Relaxed structures from a DFT study of the bcc Mo(110) / D022 Al3Hf(112) junction

They can include metastable forms and reference structures, such as a clean host or a free molecule. Learned potentials proposed many of the starting structures, and made any amorphous part.

The stack (45 Al, 15 Hf and 60 Mo atoms), relaxed in r2SCAN under constraints:
120
Lattice="5.5019 0 0 0 15.555 0 0 0 34" pbc="T T F"
Mo 0.917 1.296 6.5
Mo 3.668 1.296 6.5
Mo 0 3.889 6.5
Mo 2.751 3.889 6.5
Mo 1.834 6.481 6.5
Mo 4.585 6.481 6.5
Mo 0.917 9.074 6.5
Mo 3.668 9.074 6.5
Mo 0 11.666 6.5
Mo 2.751 11.666 6.5
Mo 1.834 14.259 6.5
Mo 4.585 14.259 6.5
Mo 0 0 8.712
Mo 2.751 0 8.712
Mo 1.834 2.592 8.712
Mo 4.585 2.592 8.712
Mo 0.917 5.185 8.712
Mo 3.668 5.185 8.712
Mo 0 7.778 8.712
Mo 2.751 7.778 8.712
Mo 1.834 10.37 8.712
Mo 4.585 10.37 8.712
Mo 0.917 12.963 8.712
Mo 3.668 12.963 8.712
Mo 0.914 1.302 10.935
Mo 3.666 1.304 10.938
Mo 0.008 3.884 10.943
Mo 2.754 3.888 10.942
Mo 1.834 6.477 10.93
Mo 4.587 6.477 10.934
Mo 0.914 9.072 10.922
Mo 3.67 9.071 10.929
Mo 0.002 11.667 10.915
Mo 2.748 11.664 10.925
Mo 1.831 14.265 10.924
Mo 4.586 14.26 10.921
Mo 0.001 0.011 13.138
Mo 0.007 7.775 13.128
Mo 2.756 7.79 13.132
Mo 1.824 10.37 13.125
Mo 4.578 10.37 13.14
Mo 0.912 12.958 13.119
Mo 3.665 12.954 13.109
Mo 2.756 15.553 13.126
Mo 1.855 2.598 13.188
Mo 4.585 2.592 13.164
Mo 0.923 5.189 13.15
Mo 3.668 5.181 13.153
Mo 0.874 1.209 15.334
Mo 0.063 3.991 15.331
Mo 1.859 6.512 15.307
Mo 0.92 9.087 15.317
Mo 3.686 9.099 15.301
Mo 2.719 11.646 15.323
Mo 5.483 11.657 15.328
Mo 1.841 14.236 15.289
Mo 4.567 14.234 15.271
Mo 3.701 1.281 15.413
Mo 2.76 3.886 15.419
Mo 4.575 6.509 15.354
Al 2.989 7.631 17.492
Al 1.814 10.358 17.543
Al 3.369 13.072 17.453
Al 1.96 0.029 17.625
Al 4.703 0.018 17.632
Al 4.334 5.092 17.626
Al 1.564 5.156 17.616
Hf 0.237 7.79 17.646
Al 4.559 10.433 17.558
Hf 0.619 13.05 17.637
Hf 0.366 2.617 17.702
Al 3.13 2.424 17.769
Hf 3.201 9.235 19.913
Al 1.784 1.47 20.04
Al 0.357 4.11 20.01
Hf 3.109 4.061 20.011
Al 4.493 6.643 20.002
Al 1.745 6.66 19.983
Al 0.442 9.294 19.973
Al 1.864 11.834 19.978
Al 4.598 11.861 19.966
Hf 3.213 14.431 19.984
Al 0.462 14.454 20.014
Al 4.54 1.481 20.056
Hf 0.403 5.539 22.349
Al 3.153 5.543 22.348
Al 1.795 8.129 22.341
Al 4.553 8.135 22.342
Hf 0.44 10.719 22.334
Al 3.189 10.708 22.319
Hf 0.425 0.345 22.351
Al 3.178 0.335 22.356
Al 1.778 2.944 22.37
Al 4.533 2.946 22.372
Al 1.809 13.303 22.353
Al 4.567 13.3 22.353
Al 0.424 1.802 24.711
Hf 3.175 1.802 24.711
Al 1.799 4.395 24.711
Al 4.55 4.395 24.711
Al 0.424 6.987 24.711
Hf 3.175 6.987 24.711
Al 1.799 9.58 24.711
Al 4.55 9.58 24.711
Al 0.424 12.172 24.711
Hf 3.175 12.172 24.711
Al 1.799 14.765 24.711
Al 4.55 14.765 24.711
Al 1.799 0.669 27.066
Al 4.55 0.669 27.066
Hf 0.424 3.261 27.066
Al 3.175 3.261 27.066
Al 1.799 5.854 27.066
Al 4.55 5.854 27.066
Hf 0.424 8.446 27.066
Al 3.175 8.446 27.066
Al 1.799 11.039 27.066
Al 4.55 11.039 27.066
Hf 0.424 13.631 27.066
Al 3.175 13.631 27.066

The stack (45 Al, 15 Hf and 60 Mo atoms), relaxed in r2SCAN under constraints:
120
Lattice="5.5019 0 0 0 15.555 0 0 0 34" pbc="T T F"
Mo 0.917 1.296 6.5
Mo 3.668 1.296 6.5
Mo 0 3.889 6.5
Mo 2.751 3.889 6.5
Mo 1.834 6.481 6.5
Mo 4.585 6.481 6.5
Mo 0.917 9.074 6.5
Mo 3.668 9.074 6.5
Mo 0 11.666 6.5
Mo 2.751 11.666 6.5
Mo 1.834 14.259 6.5
Mo 4.585 14.259 6.5
Mo 0 0 8.712
Mo 2.751 0 8.712
Mo 1.834 2.592 8.712
Mo 4.585 2.592 8.712
Mo 0.917 5.185 8.712
Mo 3.668 5.185 8.712
Mo 0 7.778 8.712
Mo 2.751 7.778 8.712
Mo 1.834 10.37 8.712
Mo 4.585 10.37 8.712
Mo 0.917 12.963 8.712
Mo 3.668 12.963 8.712
Mo 0.912 1.3 10.937
Mo 3.667 1.296 10.936
Mo 0.002 3.885 10.94
Mo 2.754 3.883 10.935
Mo 1.837 6.478 10.922
Mo 4.583 6.477 10.926
Mo 0.919 9.071 10.921
Mo 3.663 9.077 10.921
Mo 2.747 11.671 10.923
Mo 5.501 11.671 10.931
Mo 1.837 14.26 10.934
Mo 4.588 14.262 10.933
Mo 0.004 0.002 13.143
Mo 2.75 0.009 13.132
Mo 3.663 5.185 13.141
Mo 2.751 7.772 13.118
Mo 5.5 7.778 13.113
Mo 1.826 10.374 13.136
Mo 4.583 10.372 13.12
Mo 0.911 12.96 13.143
Mo 3.667 12.97 13.147
Mo 1.848 2.584 13.152
Mo 4.602 2.598 13.173
Mo 0.909 5.178 13.152
Mo 2.772 3.967 15.318
Mo 1.813 6.512 15.344
Mo 4.584 6.488 15.304
Mo 0.912 9.079 15.266
Mo 3.677 9.054 15.306
Mo 2.728 11.584 15.304
Mo 4.546 14.246 15.316
Mo 1.818 14.258 15.335
Mo 0.962 1.288 15.374
Mo 3.715 1.298 15.357
Mo 0.052 3.911 15.376
Mo 5.454 11.644 15.386
Al 5.498 7.762 17.451
Al 5.267 2.358 17.599
Al 3.977 5.129 17.559
Al 1.242 5.168 17.588
Hf 2.75 7.827 17.641
Al 4.279 10.404 17.566
Al 1.505 10.452 17.559
Al 0.192 13.052 17.581
Hf 2.508 2.582 17.665
Hf 2.939 13.01 17.664
Al 1.355 15.496 17.713
Al 4.09 15.527 17.7
Hf 5.471 4.032 19.94
Hf 0.063 9.234 19.935
Al 4.071 1.466 20.038
Al 2.714 4.102 19.981
Al 1.379 6.645 19.976
Al 4.138 6.643 19.959
Al 2.808 9.282 19.988
Al 4.192 11.83 20.001
Al 1.421 11.855 19.993
Hf 5.49 14.426 20.035
Al 2.742 14.456 20.025
Al 1.323 1.459 20.051
Al 0.003 5.528 22.32
Hf 2.756 5.527 22.337
Al 1.398 8.115 22.342
Al 4.141 8.112 22.341
Al 0.024 10.695 22.332
Hf 2.774 10.708 22.339
Hf 2.736 0.34 22.363
Al 5.489 0.34 22.367
Al 1.37 2.945 22.36
Al 4.115 2.938 22.356
Al 1.382 13.293 22.368
Al 4.123 13.298 22.367
Hf 0.007 1.792 24.711
Al 2.758 1.792 24.711
Al 1.382 4.385 24.711
Al 4.134 4.385 24.711
Hf 0.007 6.977 24.711
Al 2.758 6.977 24.711
Al 1.382 9.57 24.711
Al 4.134 9.57 24.711
Hf 0.007 12.162 24.711
Al 2.758 12.162 24.711
Al 1.382 14.755 24.711
Al 4.134 14.755 24.711
Al 1.383 0.659 27.067
Al 4.133 0.659 27.067
Al 0.007 3.251 27.067
Hf 2.758 3.251 27.067
Al 1.383 5.844 27.067
Al 4.133 5.844 27.067
Al 0.007 8.437 27.067
Hf 2.758 8.437 27.067
Al 1.383 11.029 27.067
Al 4.133 11.029 27.067
Al 0.007 13.622 27.067
Hf 2.758 13.622 27.067

The stack (45 Al, 15 Hf and 60 Mo atoms), relaxed in r2SCAN under constraints:
120
Lattice="5.5019 0 0 0 15.555 0 0 0 34" pbc="T T F"
Mo 0.917 1.296 6.5
Mo 3.668 1.296 6.5
Mo 0 3.889 6.5
Mo 2.751 3.889 6.5
Mo 1.834 6.481 6.5
Mo 4.585 6.481 6.5
Mo 0.917 9.074 6.5
Mo 3.668 9.074 6.5
Mo 0 11.666 6.5
Mo 2.751 11.666 6.5
Mo 1.834 14.259 6.5
Mo 4.585 14.259 6.5
Mo 0 0 8.712
Mo 2.751 0 8.712
Mo 1.834 2.592 8.712
Mo 4.585 2.592 8.712
Mo 0.917 5.185 8.712
Mo 3.668 5.185 8.712
Mo 0 7.778 8.712
Mo 2.751 7.778 8.712
Mo 1.834 10.37 8.712
Mo 4.585 10.37 8.712
Mo 0.917 12.963 8.712
Mo 3.668 12.963 8.712
Mo 0.92 1.301 10.927
Mo 3.666 1.3 10.926
Mo 2.746 3.895 10.939
Mo 5.5 3.892 10.943
Mo 1.834 6.479 10.937
Mo 4.59 6.477 10.939
Mo 0.915 9.071 10.929
Mo 3.666 9.071 10.931
Mo 0.002 11.664 10.929
Mo 2.754 11.662 10.92
Mo 1.84 14.257 10.92
Mo 4.584 14.262 10.923
Mo 2.751 0.005 13.12
Mo 1.835 2.592 13.146
Mo 2.746 7.769 13.132
Mo 5.497 7.778 13.141
Mo 1.837 10.366 13.138
Mo 4.591 10.376 13.132
Mo 0.923 12.962 13.122
Mo 3.677 12.961 13.137
Mo 0.002 15.55 13.118
Mo 4.593 2.601 13.155
Mo 0.897 5.182 13.184
Mo 3.653 5.194 13.16
Mo 0.913 1.281 15.304
Mo 3.692 1.262 15.347
Mo 2.721 3.794 15.319
Mo 0.94 9.091 15.306
Mo 3.688 9.09 15.317
Mo 2.775 11.728 15.311
Mo 4.588 14.248 15.276
Mo 1.832 14.272 15.311
Mo 5.451 3.872 15.401
Mo 1.793 6.499 15.37
Mo 4.525 6.498 15.381
Mo 0.051 11.693 15.363
Al 5.442 0.059 17.462
Al 5.161 10.253 17.524
Al 1.437 2.647 17.572
Al 4.169 2.629 17.599
Al 0.083 5.415 17.646
Al 1.135 12.944 17.557
Al 3.905 12.88 17.555
Hf 2.688 15.516 17.643
Hf 2.845 5.182 17.675
Al 1.221 7.799 17.699
Al 3.96 7.816 17.701
Hf 2.414 10.309 17.652
Hf 5.324 14.098 19.924
Al 1.265 1.129 19.962
Al 4.022 1.134 19.982
Al 2.683 3.67 19.987
Hf 5.429 3.741 19.955
Al 1.307 6.31 20.044
Al 2.623 8.881 20.024
Hf 5.377 8.906 20.022
Al 1.183 11.502 19.995
Al 3.955 11.474 19.98
Al 2.58 14.045 19.982
Al 4.054 6.312 20.052
Hf 2.633 2.247 22.339
Al 5.386 2.246 22.325
Hf 2.608 12.621 22.337
Al 5.359 12.636 22.327
Al 1.245 15.216 22.339
Al 3.989 15.212 22.339
Al 1.272 4.838 22.359
Al 4.017 4.832 22.361
Hf 2.644 7.437 22.359
Al 5.393 7.437 22.361
Al 1.255 10.034 22.363
Al 3.996 10.039 22.362
Al 2.626 0.798 24.709
Hf 5.377 0.798 24.709
Al 1.25 3.39 24.709
Al 4.002 3.39 24.709
Al 2.626 5.983 24.709
Hf 5.377 5.983 24.709
Al 1.25 8.575 24.709
Al 4.002 8.575 24.709
Al 2.626 11.168 24.709
Hf 5.377 11.168 24.709
Al 1.25 13.76 24.709
Al 4.002 13.76 24.709
Al 1.251 1.931 27.064
Al 4.001 1.931 27.064
Hf 2.626 4.524 27.064
Al 5.377 4.524 27.064
Al 1.251 7.116 27.064
Al 4.001 7.116 27.064
Hf 2.626 9.709 27.064
Al 5.377 9.709 27.064
Al 1.251 12.301 27.064
Al 4.001 12.301 27.064
Hf 2.626 14.894 27.064
Al 5.377 14.894 27.064

One of the parted halves (60 Mo atoms), relaxed in r2SCAN with the first 24 atoms held:
60
Lattice="5.5019 0 0 0 15.555 0 0 0 34" pbc="T T F"
Mo 0.917 1.296 6.5
Mo 3.668 1.296 6.5
Mo 0 3.889 6.5
Mo 2.751 3.889 6.5
Mo 1.834 6.481 6.5
Mo 4.585 6.481 6.5
Mo 0.917 9.074 6.5
Mo 3.668 9.074 6.5
Mo 0 11.666 6.5
Mo 2.751 11.666 6.5
Mo 1.834 14.259 6.5
Mo 4.585 14.259 6.5
Mo 0 0 8.712
Mo 2.751 0 8.712
Mo 1.834 2.592 8.712
Mo 4.585 2.592 8.712
Mo 0.917 5.185 8.712
Mo 3.668 5.185 8.712
Mo 0 7.778 8.712
Mo 2.751 7.778 8.712
Mo 1.834 10.37 8.712
Mo 4.585 10.37 8.712
Mo 0.917 12.963 8.712
Mo 3.668 12.963 8.712
Mo 0.917 1.296 10.927
Mo 3.667 1.296 10.927
Mo 0 3.888 10.927
Mo 2.751 3.889 10.927
Mo 1.834 6.481 10.927
Mo 4.585 6.482 10.927
Mo 0.917 9.074 10.927
Mo 3.668 9.073 10.927
Mo 0 11.666 10.927
Mo 2.751 11.666 10.927
Mo 1.833 14.258 10.927
Mo 4.585 14.259 10.927
Mo 0 0 13.157
Mo 2.751 0 13.157
Mo 1.834 2.593 13.157
Mo 4.585 2.592 13.157
Mo 0.917 5.185 13.156
Mo 3.668 5.185 13.156
Mo 0 7.778 13.156
Mo 2.751 7.777 13.156
Mo 1.834 10.37 13.156
Mo 4.585 10.37 13.156
Mo 0.917 12.963 13.157
Mo 3.668 12.963 13.157
Mo 0.917 1.296 15.252
Mo 3.668 1.296 15.252
Mo 0 3.889 15.252
Mo 2.75 3.889 15.252
Mo 1.834 6.481 15.251
Mo 4.585 6.482 15.252
Mo 0.917 9.074 15.251
Mo 3.667 9.073 15.251
Mo -0.001 11.666 15.252
Mo 2.751 11.666 15.252
Mo 1.834 14.258 15.252
Mo 4.585 14.259 15.252

One of the parted halves (45 Al and 15 Hf atoms), relaxed in r2SCAN with the first 24 atoms held:
60
Lattice="5.5019 0 0 0 15.555 0 0 0 34" pbc="T T F"
Hf 0.007 1.792 24.711
Al 2.758 1.792 24.711
Al 1.382 4.385 24.711
Al 4.134 4.385 24.711
Hf 0.007 6.977 24.711
Al 2.758 6.977 24.711
Al 1.382 9.57 24.711
Al 4.134 9.57 24.711
Hf 0.007 12.162 24.711
Al 2.758 12.162 24.711
Al 1.382 14.755 24.711
Al 4.134 14.755 24.711
Al 1.383 0.659 27.067
Al 4.133 0.659 27.067
Al 0.007 3.251 27.067
Hf 2.758 3.251 27.067
Al 1.383 5.844 27.067
Al 4.133 5.844 27.067
Al 0.007 8.437 27.067
Hf 2.758 8.437 27.067
Al 1.383 11.029 27.067
Al 4.133 11.029 27.067
Al 0.007 13.622 27.067
Hf 2.758 13.622 27.067
Al 5.488 2.344 17.557
Al 5.491 7.533 17.558
Al 5.487 12.712 17.561
Hf 2.737 2.606 17.704
Al 1.42 5.182 17.678
Al 4.061 5.177 17.683
Hf 2.741 7.79 17.704
Al 1.42 10.364 17.677
Al 4.062 10.359 17.682
Hf 2.737 12.974 17.704
Al 1.416 15.55 17.678
Al 4.058 15.546 17.684
Hf 5.496 4.037 19.928
Hf 5.497 9.222 19.93
Hf 5.493 14.406 19.929
Al 1.386 1.465 20.007
Al 4.103 1.466 20.006
Al 2.745 4.077 20.028
Al 1.39 6.652 20.007
Al 4.105 6.652 20.005
Al 2.746 9.263 20.027
Al 1.386 11.835 20.008
Al 4.102 11.836 20.006
Al 2.742 14.447 20.027
Al 0.002 0.334 22.331
Al 0.003 5.521 22.33
Al 0 10.705 22.331
Hf 2.753 0.338 22.362
Al 1.381 2.93 22.354
Al 4.125 2.929 22.354
Hf 2.754 5.523 22.363
Al 1.381 8.115 22.354
Al 4.124 8.114 22.354
Hf 2.751 10.708 22.362
Al 1.379 13.3 22.354
Al 4.123 13.299 22.354
